Relaxed surfaces of Sm3Ru2Ge4 (C2/m)

Miller indices refer to the conventional cell with roughly a = 11.0 Å, b = 4.3 Å, c = 8.3 Å, beta = 109.2°. A slab's termination, or an adsorbate's site, needn't be the most stable one. Unless it was free, the lattice is the bulk crystal's, which may come from another functional.

A (100) slab (16 Ge, 8 Ru and 12 Sm atoms), relaxed in RPBE:
36
Lattice="8.3707 0 0 0 8.7982 0 0 0 25.9144" pbc="T T F"
Sm 8.188 0 8.132
Ge 5.329 0 8.7
Ge 5.613 4.399 8.835
Sm 3.138 2.219 9.077
Sm 3.138 6.579 9.077
Ge 0.15 2.448 9.608
Ge 0.15 6.35 9.608
Ru 6.069 2.156 9.75
Ru 6.069 6.642 9.75
Ge 1.653 0 10.669
Ge 1.696 4.399 10.833
Ru 4.128 0 10.92
Ru 4.155 4.399 10.93
Sm 7.211 0 11.649
Sm 7.228 4.399 11.661
Ge 4.825 2.19 11.938
Ge 4.825 6.608 11.938
Sm 1.821 2.161 12.957
Sm 1.821 6.637 12.957
Ge 7.187 2.19 13.977
Ge 7.187 6.608 13.977
Sm 4.801 0 14.266
Sm 4.783 4.399 14.253
Ru 7.884 0 14.995
Ru 7.857 4.399 14.984
Ge 1.945 4.399 15.082
Ge 1.988 0 15.245
Ru 5.943 2.156 16.164
Ru 5.943 6.642 16.164
Ge 3.491 2.448 16.306
Ge 3.491 6.35 16.306
Sm 0.503 2.219 16.837
Sm 0.503 6.579 16.837
Ge 6.399 4.399 17.08
Ge 6.683 0 17.214
Sm 3.824 0 17.783

A (100) slab with H added as an adsorbate (16 Ge, 1 H, 8 Ru and 12 Sm atoms), relaxed in RPBE with the first 23 atoms held:
37
Lattice="8.3707 0 0 0 8.7982 0 0 0 25.9144" pbc="T T F"
Sm 8.188 0 6.882
Ge 5.329 0 7.45
Ge 5.613 4.399 7.585
Sm 3.138 2.219 7.827
Sm 3.138 6.579 7.827
Ge 0.15 2.448 8.358
Ge 0.15 6.35 8.358
Ru 6.069 2.156 8.5
Ru 6.069 6.642 8.5
Ge 1.653 0 9.419
Ge 1.696 4.399 9.583
Ru 4.128 0 9.67
Ru 4.155 4.399 9.68
Sm 7.211 0 10.399
Sm 7.228 4.399 10.411
Ge 4.825 2.19 10.688
Ge 4.825 6.608 10.688
Sm 1.821 2.161 11.707
Sm 1.821 6.637 11.707
Ge 7.187 2.19 12.727
Ge 7.187 6.608 12.727
Sm 4.801 0 13.016
Sm 4.783 4.399 13.003
Ru 7.889 0 13.718
Ru 7.828 4.399 13.709
Ge 1.994 0 13.876
Ge 1.901 4.399 13.952
Ru 5.964 2.179 14.905
Ru 5.964 6.619 14.905
Ge 3.525 2.45 15.059
Ge 3.525 6.349 15.059
Sm 0.566 2.014 15.683
Sm 0.566 6.785 15.683
Ge 6.47 4.399 15.824
Ge 6.567 0 15.882
Sm 3.696 0 16.56
H 1.436 0 16.99

A (100) slab with H added as an adsorbate (16 Ge, 1 H, 8 Ru and 12 Sm atoms), relaxed in RPBE with the first 23 atoms held:
37
Lattice="8.3707 0 0 0 8.7982 0 0 0 25.9144" pbc="T T F"
Sm 8.188 0 6.882
Ge 5.329 0 7.45
Ge 5.613 4.399 7.585
Sm 3.138 2.219 7.827
Sm 3.138 6.579 7.827
Ge 0.15 2.448 8.358
Ge 0.15 6.35 8.358
Ru 6.069 2.156 8.5
Ru 6.069 6.642 8.5
Ge 1.653 0 9.419
Ge 1.696 4.399 9.583
Ru 4.128 0 9.67
Ru 4.155 4.399 9.68
Sm 7.211 0 10.399
Sm 7.228 4.399 10.411
Ge 4.825 2.19 10.688
Ge 4.825 6.608 10.688
Sm 1.821 2.161 11.707
Sm 1.821 6.637 11.707
Ge 7.187 2.19 12.727
Ge 7.187 6.608 12.727
Sm 4.801 0 13.016
Sm 4.783 4.399 13.003
Ru 7.872 0.005 13.745
Ru 7.835 4.388 13.711
Ge 1.915 4.418 13.839
Ge 1.97 8.782 13.975
Ge 3.373 2.294 14.684
Ru 5.983 6.664 14.944
Ge 3.525 6.47 15.02
Ru 5.914 2.084 15.158
Sm 0.467 2.231 15.568
Sm 0.572 6.55 15.626
Ge 6.48 4.436 15.842
Ge 6.924 8.695 16.061
Sm 4.042 0.168 16.536
H 5.31 2.179 16.714

A (100) slab with CH3 added as an adsorbate (1 C, 16 Ge, 3 H, 8 Ru and 12 Sm atoms), relaxed in RPBE with the first 23 atoms held:
40
Lattice="8.3707 0 0 0 8.7982 0 0 0 25.9144" pbc="T T F"
Sm 8.188 0 6.882
Ge 5.329 0 7.45
Ge 5.613 4.399 7.585
Sm 3.138 2.219 7.827
Sm 3.138 6.579 7.827
Ge 0.15 2.448 8.358
Ge 0.15 6.35 8.358
Ru 6.069 2.156 8.5
Ru 6.069 6.642 8.5
Ge 1.653 0 9.419
Ge 1.696 4.399 9.583
Ru 4.128 0 9.67
Ru 4.155 4.399 9.68
Sm 7.211 0 10.399
Sm 7.228 4.399 10.411
Ge 4.825 2.19 10.688
Ge 4.825 6.608 10.688
Sm 1.821 2.161 11.707
Sm 1.821 6.637 11.707
Ge 7.187 2.19 12.727
Ge 7.187 6.608 12.727
Sm 4.801 0 13.016
Sm 4.783 4.399 13.003
Ru 7.829 4.408 13.727
Ru 7.866 8.794 13.764
Ge 1.901 4.38 13.915
Ge 1.967 8.795 13.959
Ge 3.469 2.354 14.764
Ru 5.949 2.161 14.9
Ru 5.925 6.603 14.905
Ge 3.489 6.401 15.123
Sm 0.478 6.585 15.57
Sm 0.562 2.097 15.751
Ge 6.411 4.376 15.836
Ge 6.529 8.78 15.907
Sm 3.625 0.163 16.602
C 1.687 1.08 18.052
H 0.756 1.535 18.45
H 1.661 0.066 18.513
H 2.492 1.637 18.588

A (100) slab with CH3 added as an adsorbate (1 C, 16 Ge, 3 H, 8 Ru and 12 Sm atoms), relaxed in RPBE with the first 23 atoms held:
40
Lattice="8.3707 0 0 0 8.7982 0 0 0 25.9144" pbc="T T F"
Sm 8.188 0 6.882
Ge 5.329 0 7.45
Ge 5.613 4.399 7.585
Sm 3.138 2.219 7.827
Sm 3.138 6.579 7.827
Ge 0.15 2.448 8.358
Ge 0.15 6.35 8.358
Ru 6.069 2.156 8.5
Ru 6.069 6.642 8.5
Ge 1.653 0 9.419
Ge 1.696 4.399 9.583
Ru 4.128 0 9.67
Ru 4.155 4.399 9.68
Sm 7.211 0 10.399
Sm 7.228 4.399 10.411
Ge 4.825 2.19 10.688
Ge 4.825 6.608 10.688
Sm 1.821 2.161 11.707
Sm 1.821 6.637 11.707
Ge 7.187 2.19 12.727
Ge 7.187 6.608 12.727
Sm 4.801 0 13.016
Sm 4.783 4.399 13.003
Ru 7.881 -0.001 13.73
Ru 7.832 4.399 13.717
Ge 1.989 0 13.899
Ge 1.908 4.397 13.931
Ru 5.958 2.183 14.901
Ru 5.956 6.611 14.901
Ge 3.517 2.457 15.049
Ge 3.518 6.341 15.066
Sm 0.554 2.049 15.671
Sm 0.548 6.736 15.654
Ge 6.472 4.397 15.836
Ge 6.526 8.796 15.868
Sm 3.637 0.01 16.56
C 1.361 0.058 17.888
H 0.68 0.882 18.188
H 0.77 7.961 18.18
H 2.142 0.097 18.693
